Relaxed point defects in InSc3O10Ba6Se4Cu4 (Amm2)

Each is one defect in a periodic cell, named by the atoms that it adds and removes. Nearby atoms may have rearranged, and its site needn't be the most stable one. Unless it was free, the lattice is the bulk crystal's, which may come from another functional.

In in place of one O atom (Ba24Cu16In5O39Sc12Se16, charge -3), loosely relaxed in r2SCAN:
112
Lattice="11.845 0 0 0 11.8451 0 5.9225 -2.9613 13.954" pbc="T T T"
Ba 11.807 3.024 0.017
Ba 8.981 5.911 0.028
Ba 11.859 8.772 0.05
O 4.803 1.834 1.748
Sc 3.357 3.228 1.707
Sc 8.777 2.918 1.906
O 1.715 7.457 1.898
Sc 8.829 8.9 1.892
Sc 3.019 8.999 1.925
In 11.624 -0.109 2.046
In 5.907 0.051 1.951
O 10.148 4.381 1.975
In 5.945 5.99 2.021
O 10.272 7.49 1.957
O 1.446 3.847 2.111
In 11.872 5.844 2.226
O 4.531 7.587 2.231
O 7.36 10.333 2.218
O 7.353 4.42 2.325
O 7.458 7.423 2.327
O 7.413 1.439 2.423
O 10.151 1.563 2.39
O 4.398 10.528 2.448
In 1.732 1.445 2.482
O 4.401 4.694 2.546
O 1.529 10.188 2.549
O 10.237 10.252 2.454
Ba 8.986 5.911 3.898
Ba 11.831 8.7 3.929
Ba 8.852 -0.003 4.041
Ba 5.892 2.958 3.981
Ba 2.773 5.978 3.992
Ba 5.932 8.925 3.992
Ba 11.64 3.151 4.149
Ba 3.001 -0.302 4.509
Se 2.962 2.984 5.618
Se 5.92 5.905 5.562
Se 8.837 8.847 5.643
Se 5.938 0.014 5.69
Se 8.766 2.96 5.676
Se 11.771 -0.03 5.804
Se 2.964 8.72 5.825
Se 11.779 5.878 6.044
Cu 7.428 -1.45 7.041
Cu 4.472 1.646 7.05
Cu 13.296 1.597 7.008
Cu 4.407 4.442 7.01
Cu 7.404 4.56 6.997
Cu 7.388 7.295 6.987
Cu 13.099 10.139 6.997
Cu 10.337 10.244 7.041
Cu 7.369 1.461 7.069
Cu 10.321 1.574 7.053
Cu 10.169 4.345 7.109
Cu 13.505 4.404 7.104
Cu 4.563 7.244 7.067
Cu 10.265 7.503 7.093
Cu 4.597 10.278 7.083
Cu 13.285 7.38 7.158
Se 14.851 -0.01 8.302
Se 5.985 8.84 8.436
Se 8.871 0.007 8.463
Se 5.961 3.005 8.455
Se 11.854 2.974 8.471
Se 8.842 5.949 8.52
Se 14.879 5.913 8.553
Se 11.794 8.857 8.599
Ba 11.883 0.015 9.851
Ba 11.849 5.892 9.904
Ba 14.833 8.892 9.896
Ba 5.923 -0.008 9.991
Ba 14.845 2.941 9.991
Ba 8.884 3.009 9.966
Ba 5.941 5.898 10.028
Ba 8.841 8.928 9.976
O 10.43 1.512 11.447
O 10.375 7.413 11.524
O 16.26 7.388 11.52
O 13.333 -1.485 11.592
O 16.276 -1.504 11.62
O 7.416 1.517 11.567
O 13.358 1.469 11.611
O 13.332 4.446 11.628
O 13.338 7.395 11.581
O 10.377 -1.454 11.66
O 16.306 1.456 11.696
O 10.374 4.47 11.711
O 7.412 7.433 11.661
O 7.406 -1.457 11.811
Sc 8.913 0.091 11.842
O 16.303 4.42 11.761
O 7.432 4.467 11.792
Sc 11.866 8.86 11.811
Sc 14.826 -0.024 11.896
Sc 11.872 2.968 11.897
Sc 14.815 5.926 11.88
Sc 8.906 5.99 11.915
Sc 5.947 2.941 12.001
Sc 5.873 8.84 11.975
Ba 11.926 0 13.641
Ba 9.02 -2.906 13.739
O 9.168 0.451 13.721
Ba 11.875 5.934 13.847
O 11.877 8.751 13.782
Ba 14.73 8.861 13.841
O 14.696 -0.137 13.854
O 5.99 2.856 13.94
O 11.853 2.922 13.866
Ba 8.869 3.153 13.87
O 14.72 6.026 13.855
O 9.033 6.179 13.878
O 17.404 8.558 13.857

In in place of one O atom (Ba24Cu16In5O39Sc12Se16, charge +2, atomic moments summing to 0.7 μB), loosely relaxed in r2SCAN:
112
Lattice="11.845 0 0 0 11.8451 0 5.9225 -2.9613 13.954" pbc="T T T"
Sc 8.858 2.94 1.911
Sc 3.121 3.114 1.914
In 5.887 0.01 2.024
In 11.901 5.804 2.015
In 5.992 5.943 2.01
Sc 3.003 8.845 1.955
Sc 8.89 8.829 1.963
In 11.819 -0.195 2.092
O 10.153 1.35 2.138
In 12.116 2.486 2.094
O 7.331 1.558 2.25
O 1.538 7.337 2.225
O 10.351 7.267 2.221
O 7.45 10.354 2.218
O 4.227 1.474 2.282
O 4.499 4.448 2.268
O 7.53 4.457 2.286
O 4.459 7.413 2.264
O 7.456 7.424 2.325
O 1.561 10.276 2.328
O 4.425 10.34 2.285
O 10.353 10.199 2.354
O 10.589 4.112 2.507
O 1.539 4.311 2.659
Ba 8.864 -0.019 3.992
Ba 5.949 2.968 4.031
Ba 8.936 5.888 4.021
Ba 11.868 8.781 4.02
Ba 5.946 8.889 3.982
Ba 2.94 -0.043 4.064
Ba 3.006 5.959 4.059
Ba 11.798 3.115 4.948
Se 5.909 -0.014 5.583
Se 5.951 5.945 5.585
Se 2.984 8.883 5.58
Se 8.878 8.88 5.563
Se 11.828 -0.064 5.695
Se 3.031 2.972 5.68
Se 8.794 2.953 5.739
Se 11.857 6.048 5.811
Cu 7.369 1.385 7.013
Cu 4.491 1.476 6.985
Cu 4.509 4.524 7.046
Cu 7.368 4.547 7.046
Cu 4.462 7.423 6.983
Cu 7.44 7.409 6.98
Cu 4.474 10.281 6.977
Cu 7.401 10.333 6.96
Cu 10.334 10.267 7.021
Cu 13.333 10.286 7.009
Cu 10.214 1.288 7.052
Cu 13.46 1.336 7.061
Cu 10.172 4.61 7.133
Cu 13.549 4.619 7.075
Cu 10.252 7.486 7.062
Cu 13.443 7.495 7.082
Se 11.857 2.979 8.259
Se 8.848 -0.071 8.444
Se 14.856 -0.064 8.401
Se 5.938 2.976 8.407
Se 5.949 8.862 8.373
Se 8.833 5.991 8.508
Se 14.888 5.987 8.478
Se 11.851 8.879 8.456
Ba 5.923 -0.023 9.785
Ba 11.851 0.01 9.905
Ba 8.905 2.97 9.91
Ba 14.81 2.975 9.911
Ba 5.934 5.936 9.983
Ba 11.863 5.932 9.963
Ba 8.883 8.895 9.98
Ba 14.821 8.886 9.986
O 7.42 1.486 11.541
O 16.283 -1.491 11.638
O 10.382 1.5 11.622
O 13.323 1.484 11.614
O 16.268 1.504 11.552
O 7.421 -1.487 11.666
O 10.377 -1.453 11.679
O 13.321 -1.459 11.677
O 7.427 4.441 11.702
O 10.374 4.447 11.676
O 13.353 4.444 11.66
O 16.304 4.445 11.709
O 7.419 7.396 11.682
O 10.368 7.416 11.696
O 13.333 7.403 11.713
O 16.292 7.394 11.681
Sc 8.941 0.026 11.891
Sc 14.76 0.011 11.874
Sc 5.941 3.005 11.878
Sc 11.868 2.98 11.917
Sc 8.906 5.936 11.93
Sc 14.816 5.929 11.949
Sc 11.854 8.89 11.933
Sc 5.928 8.819 11.966
Ba 5.9 0.065 13.165
Ba 11.89 0.005 13.811
Ba 8.938 3.034 13.802
Ba 14.82 2.984 13.826
Ba 8.909 8.86 13.848
O 11.806 -2.922 13.892
O 8.931 0.131 13.898
O 14.799 0.085 13.879
O 5.969 2.823 13.863
O 11.891 2.95 13.874
Ba 5.942 5.853 13.926
O 8.91 5.929 13.925
O 14.824 5.895 13.937
Ba 11.87 5.961 13.912
O 5.946 8.749 13.93
Ba 14.809 8.867 13.919

In in place of one O atom (Ba24Cu16In5O39Sc12Se16, charge -2, atomic moments summing to 0.5 μB), loosely relaxed in r2SCAN:
112
Lattice="11.845 0 0 0 11.8451 0 5.9225 -2.9613 13.954" pbc="T T T"
Ba 8.971 5.909 0.033
Ba 11.858 8.776 0.039
Sc 3.381 3.233 1.73
O 4.794 1.826 1.751
Sc 8.769 2.916 1.909
O 1.705 7.491 1.899
Sc 8.837 8.897 1.896
Sc 3.02 9.017 1.925
In 11.606 -0.107 2.035
In 5.913 0.047 1.95
O 10.142 4.376 2.022
In 5.938 5.997 2.018
O 10.281 7.477 1.989
O 1.427 3.695 2.094
In 11.88 5.848 2.211
O 4.522 7.593 2.235
O 7.371 10.332 2.217
O 7.339 4.418 2.31
O 7.457 7.424 2.313
O 7.406 1.444 2.427
O 10.148 1.55 2.387
O 10.247 10.252 2.449
In 1.753 1.424 2.506
O 4.383 4.71 2.542
O 4.406 10.534 2.469
O 1.537 10.229 2.559
Ba 8.961 5.921 3.898
Ba 11.84 8.717 3.924
Ba 8.84 -0.011 4.041
Ba 5.902 2.961 3.993
Ba 2.783 6.016 4.001
Ba 5.944 8.922 3.989
Ba 11.606 3.162 4.126
Ba 3.041 -0.326 4.534
Se 2.951 2.977 5.585
Se 5.919 5.905 5.56
Se 8.845 8.845 5.636
Se 5.948 0.009 5.707
Se 8.769 2.961 5.676
Se 11.785 -0.019 5.763
Se 2.969 8.724 5.843
Se 11.769 5.881 6.003
Cu 10.33 1.567 7.043
Cu 13.299 1.604 7.006
Cu 4.402 4.439 7.001
Cu 7.408 4.563 6.996
Cu 7.388 7.298 6.989
Cu 13.095 10.152 6.996
Cu 10.339 10.253 7.025
Cu 7.438 -1.483 7.053
Cu 7.38 1.462 7.076
Cu 4.455 1.652 7.052
Cu 10.169 4.36 7.113
Cu 13.478 4.409 7.065
Cu 4.578 7.259 7.063
Cu 10.268 7.491 7.077
Cu 4.609 10.293 7.124
Cu 13.265 7.375 7.159
Se 14.839 -0.007 8.3
Se 8.883 0.005 8.448
Se 5.952 3.006 8.437
Se 11.85 2.974 8.459
Se 14.871 5.901 8.519
Se 8.841 5.951 8.518
Se 5.987 8.833 8.451
Se 11.79 8.864 8.579
Ba 11.879 0.018 9.858
Ba 11.85 5.893 9.908
Ba 14.833 8.886 9.894
Ba 5.926 -0.005 9.985
Ba 14.842 2.943 9.993
Ba 8.883 3.007 9.965
Ba 5.939 5.895 10.026
Ba 8.848 8.928 9.968
O 10.423 1.511 11.471
O 10.372 7.423 11.539
O 16.263 7.389 11.534
O 13.336 -1.486 11.595
O 16.278 -1.501 11.62
O 7.415 1.516 11.57
O 13.355 1.47 11.615
O 13.331 4.447 11.638
O 13.34 7.395 11.584
O 10.377 -1.456 11.664
O 16.307 1.455 11.703
O 10.372 4.472 11.712
O 7.414 7.435 11.66
O 7.407 -1.459 11.816
Sc 8.911 0.09 11.85
O 16.304 4.419 11.763
O 7.43 4.466 11.802
Sc 11.872 8.862 11.814
Sc 14.823 -0.022 11.894
Sc 11.869 2.969 11.902
Sc 14.818 5.922 11.888
Sc 8.906 5.99 11.916
Sc 5.946 2.94 12.004
Sc 5.879 8.844 11.966
Ba 11.931 0.001 13.644
Ba 9.029 -2.909 13.72
O 9.135 0.404 13.746
Ba 11.879 5.933 13.847
O 11.875 8.754 13.784
Ba 14.734 8.858 13.828
O 14.708 -0.127 13.857
Ba 17.7 0.059 13.946
O 5.987 2.838 13.946
O 11.84 2.921 13.868
Ba 8.875 3.157 13.865
O 14.736 6.022 13.862
O 9.037 6.197 13.88
O 17.446 8.598 13.865

In in place of one Se atom (Ba24Cu16In5O40Sc12Se15, charge +1), loosely relaxed in r2SCAN:
112
Lattice="11.845 0 0 0 11.8451 0 5.9225 -2.9613 13.954" pbc="T T T"
Ba 2.911 -0.001 0.009
Ba 8.934 -0.001 0.009
O 11.845 -0.003 0.012
Ba 11.847 2.905 0.011
Ba 0.001 8.931 0.005
In 5.923 -0.001 2.013
Sc 2.984 2.984 1.957
Sc 8.865 2.984 1.957
In 11.846 5.924 2.01
Sc 2.981 8.865 1.953
Sc 8.86 8.856 1.953
In 5.92 5.923 2.058
In 11.844 -0.002 2.189
O 1.544 1.541 2.192
O 10.306 1.542 2.186
O 1.541 10.306 2.185
O 10.299 10.3 2.189
O 4.438 1.518 2.276
O 7.413 1.514 2.262
O 1.517 4.436 2.275
O 4.425 4.425 2.342
O 7.421 4.424 2.337
O 10.333 4.433 2.269
O 1.515 7.412 2.266
O 4.423 7.423 2.336
O 7.417 7.418 2.343
O 10.326 7.407 2.277
O 4.431 10.332 2.267
O 7.41 10.326 2.272
Ba 3.029 0.003 3.926
Ba 8.812 0.001 3.922
Ba 11.849 3.029 3.926
Ba 11.845 8.811 3.919
Ba 5.931 2.965 4.018
Ba 2.965 5.933 4.016
Ba 8.877 5.918 4.018
Ba 5.917 8.878 4.016
In 11.846 -0.006 5.373
Se 5.921 -0.002 5.587
Se 2.872 2.878 5.647
Se 8.983 2.854 5.616
Se 11.836 5.931 5.597
Se 2.865 8.988 5.613
Se 8.966 8.98 5.638
Se 5.925 5.927 5.676
Cu 4.471 1.492 6.983
Cu 7.383 1.501 6.995
Cu 4.399 4.378 6.991
Cu 7.457 4.373 7.006
Cu 10.319 4.463 6.99
Cu 13.341 4.497 6.979
Cu 10.336 7.388 6.988
Cu 13.368 7.385 6.988
Cu 4.377 7.483 7.009
Cu 7.455 7.469 6.988
Cu 4.47 10.321 6.99
Cu 7.365 10.356 6.984
Cu 10.466 -1.388 7.069
Cu 13.23 -1.388 7.083
Cu 10.453 1.376 7.07
Cu 13.233 1.361 7.075
Se 8.881 -0.009 8.381
Se 14.823 -0.011 8.381
Se 5.928 2.948 8.383
Se 11.85 2.96 8.36
Se 8.878 5.925 8.373
Se 14.818 5.93 8.373
Se 5.927 8.89 8.384
Se 11.847 8.878 8.383
Ba 5.922 -0.017 10.006
Ba 11.845 0.005 10.011
Ba 8.891 2.964 9.981
Ba 14.803 2.961 9.975
Ba 5.923 5.933 9.986
Ba 11.843 5.913 9.972
Ba 8.866 8.874 10.007
Ba 14.825 8.878 10.014
O 7.406 -1.482 11.718
O 10.362 -1.478 11.663
O 13.327 -1.476 11.665
O 16.285 -1.481 11.719
O 7.413 1.477 11.657
O 10.365 1.482 11.669
O 13.327 1.482 11.671
O 16.279 1.479 11.658
O 7.413 4.439 11.652
O 10.368 4.438 11.663
O 13.324 4.437 11.658
O 16.279 4.439 11.65
O 7.403 7.395 11.714
O 10.365 7.39 11.656
O 13.324 7.389 11.657
O 16.285 7.396 11.716
Sc 5.923 2.96 11.944
Sc 8.89 0.003 11.963
Sc 14.802 0.004 11.962
Sc 11.846 2.96 11.965
Sc 8.889 5.913 11.956
Sc 14.799 5.91 11.957
Sc 5.922 8.879 12.013
Sc 11.843 8.878 11.95
Ba 11.847 -0.017 13.917
O 8.936 0.051 13.937
O 14.759 0.051 13.936
O 5.923 2.966 13.888
Ba 8.872 2.96 13.912
O 11.847 2.964 13.921
Ba 14.82 2.958 13.909
O 8.934 5.87 13.931
Ba 11.845 5.933 13.91
O 14.755 5.864 13.932
O 11.843 8.879 13.892

In in place of one Se atom (Ba24Cu16In5O40Sc12Se15, charge +3), loosely relaxed in r2SCAN:
112
Lattice="11.845 0 0 0 11.8451 0 5.9225 -2.9613 13.954" pbc="T T T"
O 8.883 2.936 0.004
O 2.964 2.962 0.002
Ba 8.886 5.934 0.03
O 8.889 8.904 0.007
Ba 8.88 11.831 0.006
In 5.923 -0.001 2.034
In 11.843 0.001 2.035
Sc 2.964 2.961 1.97
Sc 8.884 2.952 1.983
In 5.919 5.919 2.049
In 11.852 5.921 2.05
Sc 2.963 8.882 1.961
Sc 8.889 8.891 1.98
O 1.505 1.506 2.298
O 4.419 1.505 2.303
O 7.427 1.497 2.32
O 10.337 1.496 2.322
O 1.514 4.416 2.316
O 4.414 4.413 2.319
O 7.427 4.411 2.279
O 10.34 4.413 2.277
O 1.514 7.427 2.311
O 4.411 7.424 2.304
O 7.431 7.426 2.269
O 10.342 7.426 2.277
O 1.506 10.342 2.288
O 4.417 10.34 2.294
O 7.431 10.349 2.312
O 10.34 10.35 2.319
Ba 2.959 -0.001 3.948
Ba 5.937 8.865 3.945
Ba 8.883 0.002 4.014
Ba 5.938 2.971 3.968
Ba 11.832 2.972 3.955
Ba 2.963 5.924 4.01
Ba 8.882 5.917 3.987
Ba 11.839 8.872 3.955
Se 8.885 2.971 5.583
Se 5.935 5.922 5.58
Se 11.823 5.92 5.589
Se 8.882 8.872 5.569
Se 5.893 0 5.721
Se 11.881 0 5.715
Se 2.963 2.928 5.717
Se 2.958 8.914 5.719
Cu 4.717 1.756 6.887
Cu 13.038 1.77 6.87
Cu 4.748 10.062 6.857
Cu 13.051 10.094 6.886
Cu 7.471 1.567 7.027
Cu 10.309 1.582 7.012
Cu 10.351 4.442 7.002
Cu 4.516 4.507 7.023
Cu 7.416 4.459 6.994
Cu 13.233 4.496 7.014
Cu 4.532 7.342 7.01
Cu 13.242 7.336 7.014
Cu 7.409 7.4 6.979
Cu 10.337 7.397 6.999
Cu 7.47 10.263 7.012
Cu 10.3 10.274 7.011
In 14.813 -0.006 7.754
Se 8.89 -0.004 8.365
Se 8.88 5.925 8.378
Se 14.801 5.92 8.372
Se 11.814 8.851 8.448
Se 5.952 2.993 8.451
Se 11.831 2.974 8.48
Se 5.947 8.857 8.472
Ba 5.965 -0.002 10.006
Ba 11.801 -0.001 10.006
Ba 8.888 2.965 10.023
Ba 14.805 3.002 10.018
Ba 5.928 5.926 10.023
Ba 11.841 5.912 10.022
Ba 14.809 8.83 10.007
Ba 8.874 8.87 10.022
O 13.337 -1.474 11.611
O 16.273 -1.47 11.611
O 13.337 1.461 11.624
O 16.276 1.463 11.627
O 7.401 -1.476 11.696
O 10.361 -1.479 11.685
O 7.403 1.468 11.688
O 10.364 1.466 11.692
O 7.4 4.436 11.703
O 10.366 4.435 11.708
O 13.333 4.439 11.705
O 16.281 4.441 11.695
O 7.4 7.401 11.714
O 10.365 7.4 11.704
O 13.331 7.397 11.687
O 16.278 7.398 11.692
Sc 8.882 -0.003 11.981
Sc 14.804 -0.007 11.991
Sc 5.914 2.95 11.978
Sc 11.852 2.946 11.974
Sc 8.882 5.915 11.974
Sc 14.806 5.92 11.987
Sc 5.908 8.888 11.964
Sc 11.852 8.886 11.966
O 11.869 -2.938 13.911
O 17.734 -2.937 13.911
Ba 5.929 0.003 13.945
Ba 11.839 -0.002 13.946
O 5.919 2.936 13.921
O 11.849 2.93 13.92
Ba 8.883 2.963 13.935
Ba 5.923 5.911 13.925
O 8.886 5.916 13.949
Ba 11.848 5.91 13.921
Ba 8.882 8.877 13.909

In in place of one Se atom (Ba24Cu16In5O40Sc12Se15, charge -1), relaxed in r2SCAN:
112
Lattice="11.845 0 0 0 11.8451 0 5.9225 -2.9613 13.954" pbc="T T T"
Ba 11.846 2.898 0.042
Ba 2.909 -0.007 0.058
Ba 8.933 -0.008 0.057
O 11.842 0.005 0.057
Ba 11.843 8.947 0.056
In 5.921 0.007 2.039
Sc 2.987 2.98 1.959
Sc 8.854 2.984 1.957
In 5.92 5.914 2.031
In 11.844 5.921 2
Sc 2.983 8.86 1.967
Sc 8.86 8.863 1.967
O 1.552 1.554 2.178
O 10.292 1.558 2.172
O 1.519 4.439 2.24
O 10.322 4.441 2.24
O 1.518 7.401 2.244
O 10.324 7.402 2.244
O 1.551 10.294 2.177
O 10.29 10.296 2.186
In 11.844 0.003 2.312
O 4.424 1.509 2.295
O 7.42 1.51 2.289
O 4.427 4.425 2.318
O 7.415 4.428 2.313
O 4.432 7.415 2.291
O 7.41 7.415 2.296
O 4.428 10.336 2.272
O 7.417 10.339 2.277
Ba 11.837 3.028 3.935
Ba 11.848 8.815 3.936
Ba 2.977 -0.006 3.978
Ba 8.873 0.016 3.982
Ba 5.927 2.966 4.012
Ba 2.958 5.924 3.997
Ba 8.883 5.916 4.001
Ba 5.919 8.878 4.003
Se 5.927 -0.006 5.538
In 11.843 0.001 5.525
Se 2.971 2.975 5.613
Se 8.865 2.992 5.622
Se 5.918 5.931 5.589
Se 11.837 5.931 5.645
Se 2.973 8.856 5.587
Se 8.882 8.87 5.608
Cu 10.611 1.777 6.891
Cu 13.126 1.755 6.946
Cu 13.107 10.083 6.895
Cu 4.465 -1.473 6.985
Cu 7.369 -1.48 6.99
Cu 7.387 1.437 7.001
Cu 4.485 1.456 6.983
Cu 4.458 4.463 6.992
Cu 7.387 4.491 6.991
Cu 10.348 4.455 7.034
Cu 13.334 4.459 7.005
Cu 4.433 7.396 6.98
Cu 7.395 7.391 6.993
Cu 10.335 7.4 7.043
Cu 13.346 7.398 7.045
Cu 10.585 10.087 6.959
Se 14.74 -0.009 8.243
Se 8.955 -0.023 8.25
Se 5.929 2.953 8.37
Se 8.86 5.929 8.424
Se 14.827 5.921 8.409
Se 5.92 8.883 8.372
Se 11.849 3.108 8.572
Se 11.859 8.743 8.58
Ba 11.85 -0.004 9.894
Ba 5.921 -0.02 9.983
Ba 8.874 2.945 9.959
Ba 14.824 2.944 9.963
Ba 5.923 5.935 10.012
Ba 11.842 5.919 10.04
Ba 8.857 8.889 10.013
Ba 14.833 8.896 10.011
O 10.368 -1.468 11.648
O 7.414 1.469 11.647
O 10.366 1.469 11.641
O 13.327 1.471 11.642
O 16.279 1.471 11.649
O 7.402 -1.48 11.727
O 13.323 -1.467 11.652
O 16.289 -1.477 11.728
O 7.41 4.432 11.659
O 10.352 4.431 11.712
O 13.34 4.434 11.708
O 16.282 4.435 11.665
O 7.395 7.4 11.743
O 10.353 7.395 11.717
O 13.336 7.396 11.717
O 16.292 7.403 11.736
Sc 11.846 2.948 11.928
Sc 5.923 2.952 11.937
Sc 11.844 8.889 11.948
Sc 8.895 -0.002 11.953
Sc 14.796 0 11.953
Sc 8.879 5.913 11.969
Sc 14.809 5.917 11.971
Sc 5.921 8.885 12.056
O 11.843 -2.929 13.904
O 8.951 0.045 13.929
Ba 11.844 -0.01 13.875
O 14.74 0.049 13.928
O 5.924 2.948 13.878
O 11.845 2.924 13.892
Ba 8.881 2.962 13.904
Ba 14.81 2.967 13.905
O 8.919 5.871 13.943
Ba 11.846 5.927 13.917
O 14.77 5.875 13.943

In in place of one Se atom (Ba24Cu16In5O40Sc12Se15, charge -3), loosely relaxed in r2SCAN:
112
Lattice="11.845 0 0 0 11.8451 0 5.9225 -2.9613 13.954" pbc="T T T"
Ba 2.891 0.006 0.086
Ba 8.958 0.002 0.086
O 11.846 -0.011 0.073
Ba 11.849 2.882 0.082
Ba 11.844 8.963 0.11
Sc 2.994 2.988 1.949
Sc 8.853 2.986 1.948
In 5.922 0.004 2.007
In 5.92 5.917 2.033
In 11.844 5.925 2.028
Sc 2.985 8.858 1.972
Sc 8.855 8.856 1.972
O 1.565 1.565 2.146
O 10.285 1.567 2.141
O 4.443 1.521 2.243
O 7.407 1.518 2.246
O 1.522 4.443 2.233
O 10.322 4.443 2.236
O 1.563 10.286 2.155
O 4.442 10.326 2.237
O 7.399 10.324 2.237
O 10.279 10.285 2.158
O 4.427 4.434 2.31
O 7.416 4.432 2.303
O 1.519 7.406 2.265
O 4.432 7.413 2.296
O 7.408 7.41 2.299
O 10.323 7.406 2.261
In 11.845 0.003 2.404
Ba 3.006 0.004 3.995
Ba 8.843 0.004 3.995
Ba 5.925 2.954 4.006
Ba 11.844 3.006 3.991
Ba 2.954 5.921 4.014
Ba 8.888 5.916 4.014
Ba 11.841 8.844 4.004
Ba 5.917 8.893 4.008
In 11.842 0.008 5.478
Se 5.917 5.934 5.503
Se 5.919 -0.007 5.646
Se 3.059 3.041 5.605
Se 8.791 3.041 5.615
Se 3.029 8.81 5.602
Se 8.809 8.813 5.59
Se 11.845 5.928 5.657
Cu 10.299 1.502 6.789
Cu 13.373 1.509 6.806
Cu 13.339 10.327 6.823
Cu 10.377 10.311 6.854
Cu 4.34 -1.459 7.023
Cu 7.502 -1.461 6.999
Cu 4.343 1.418 7.016
Cu 7.49 1.421 7.032
Cu 10.399 4.345 7
Cu 13.298 4.333 6.996
Cu 4.516 4.533 7.009
Cu 7.308 4.534 6.981
Cu 7.332 7.334 7.004
Cu 4.514 7.353 6.992
Cu 10.385 7.524 7.007
Cu 13.291 7.505 7.04
Se 5.92 2.957 8.376
Se 8.886 5.925 8.371
Se 14.806 5.931 8.38
Se 5.928 8.884 8.381
Se 8.831 -0.024 8.507
Se 14.859 -0.023 8.516
Se 11.847 2.99 8.477
Se 11.843 8.83 8.524
Ba 11.853 -0.009 9.842
Ba 8.875 2.969 9.95
Ba 5.922 -0.015 10.028
Ba 14.818 2.963 9.954
Ba 5.924 5.937 10.019
Ba 11.842 5.917 9.976
Ba 8.865 8.868 10.009
Ba 14.831 8.874 10.009
O 10.373 -1.471 11.648
O 13.325 -1.471 11.65
O 10.372 1.478 11.635
O 13.326 1.478 11.644
O 7.416 1.493 11.699
O 16.282 1.494 11.699
O 7.414 4.44 11.658
O 10.358 4.438 11.689
O 13.335 4.439 11.686
O 16.278 4.441 11.66
O 10.36 7.382 11.7
O 13.332 7.382 11.696
O 16.29 7.397 11.749
O 7.406 -1.49 11.772
O 16.292 -1.489 11.774
O 7.402 7.396 11.75
Sc 8.898 0.002 11.929
Sc 14.801 0.001 11.928
Sc 11.848 2.952 11.917
Sc 11.848 8.884 11.921
Sc 5.924 2.965 11.959
Sc 8.883 5.913 11.972
Sc 14.806 5.914 11.973
Sc 5.924 8.879 12.08
Ba 11.848 -0.018 13.847
O 11.848 -2.945 13.876
O 8.972 0.064 13.915
O 14.729 0.064 13.915
O 11.844 2.941 13.887
O 5.924 2.998 13.901
Ba 8.879 2.953 13.902
Ba 14.812 2.954 13.902
O 8.93 5.85 13.942
Ba 11.845 5.933 13.904
O 14.758 5.851 13.942

In in place of one Se atom (Ba24Cu16In5O40Sc12Se15, charge +2, atomic moments summing to 0.6 μB), loosely relaxed in r2SCAN:
112
Lattice="11.845 0 0 0 11.8451 0 5.9225 -2.9613 13.954" pbc="T T T"
O 2.965 2.97 0.009
Ba 8.883 5.93 0.01
In 5.92 0.001 2.045
In 11.848 0 2.047
Sc 2.965 2.962 1.976
Sc 8.887 2.964 1.979
Sc 2.963 8.885 1.964
Sc 8.886 8.882 1.974
In 5.911 5.923 2.058
In 11.856 5.921 2.056
O 1.508 1.509 2.299
O 4.419 1.51 2.304
O 7.424 1.513 2.283
O 10.346 1.511 2.283
O 1.518 4.418 2.332
O 4.407 4.418 2.332
O 7.424 4.418 2.274
O 10.346 4.417 2.282
O 1.519 7.425 2.321
O 4.404 7.426 2.325
O 7.424 7.425 2.272
O 10.343 7.423 2.273
O 1.509 10.338 2.293
O 4.414 10.34 2.292
O 7.425 10.337 2.274
O 10.343 10.336 2.277
Ba 2.958 -0.002 3.978
Ba 8.884 0 3.967
Ba 5.926 2.98 3.984
Ba 11.848 2.976 3.984
Ba 2.963 5.923 4.04
Ba 8.881 5.923 3.99
Ba 5.923 8.864 3.971
Ba 11.847 8.869 3.97
Se 6.031 -0.009 5.543
Se 11.748 -0.001 5.546
Se 8.877 8.843 5.548
Se 8.886 3.002 5.556
Se 5.897 5.92 5.596
Se 11.855 5.931 5.601
Se 2.961 2.812 5.823
Se 2.96 9.019 5.825
Cu 4.802 1.539 6.905
Cu 12.973 1.537 6.928
Cu 4.802 10.288 6.914
Cu 12.969 10.29 6.906
Cu 7.489 1.554 6.987
Cu 10.288 1.56 6.972
Cu 4.504 4.454 7.024
Cu 7.418 4.471 6.989
Cu 10.349 4.465 6.998
Cu 13.256 4.466 7.007
Cu 4.502 7.386 7.019
Cu 7.412 7.372 6.986
Cu 10.336 7.391 6.995
Cu 13.265 7.369 7.039
Cu 7.482 10.279 6.989
Cu 10.278 10.279 6.984
In 14.811 -0.009 7.906
Se 8.888 -0.002 8.356
Se 5.966 2.973 8.424
Se 11.811 2.978 8.434
Se 8.883 5.924 8.391
Se 14.811 5.911 8.383
Se 5.966 8.858 8.44
Se 11.805 8.866 8.429
Ba 5.974 -0.009 10.014
Ba 11.791 0 10.014
Ba 8.884 2.959 10.014
Ba 14.801 2.985 9.992
Ba 5.925 5.92 10.013
Ba 11.842 5.92 10.014
Ba 8.881 8.879 10.017
Ba 14.811 8.851 9.987
O 13.338 -1.473 11.627
O 16.277 -1.474 11.633
O 13.332 1.467 11.639
O 16.277 1.465 11.628
O 7.409 -1.482 11.714
O 10.358 -1.48 11.707
O 7.407 1.472 11.704
O 10.358 1.474 11.706
O 7.4 4.436 11.703
O 10.363 4.437 11.704
O 13.33 4.436 11.691
O 16.278 4.435 11.686
O 7.402 7.399 11.71
O 10.365 7.4 11.707
O 13.335 7.402 11.685
O 16.278 7.399 11.689
Sc 8.883 -0.002 11.989
Sc 14.806 -0.003 11.984
Sc 5.914 2.949 11.975
Sc 11.847 2.952 11.975
Sc 8.882 5.915 11.972
Sc 14.804 5.916 11.973
Sc 5.914 8.884 11.968
Sc 11.852 8.887 11.966
O 5.907 -2.948 13.916
O 11.862 -2.941 13.914
Ba 5.924 -0.008 13.95
O 5.921 2.939 13.924
O 11.839 2.947 13.925
Ba 8.883 2.96 13.929
Ba 5.916 5.919 13.927
Ba 11.852 5.926 13.925
Ba 8.886 8.879 13.923
Ba 11.848 -0.005 13.95
O 14.811 -0.004 13.952
O 8.884 5.909 13.951
O 14.807 5.919 13.95
Ba 14.805 8.872 13.951
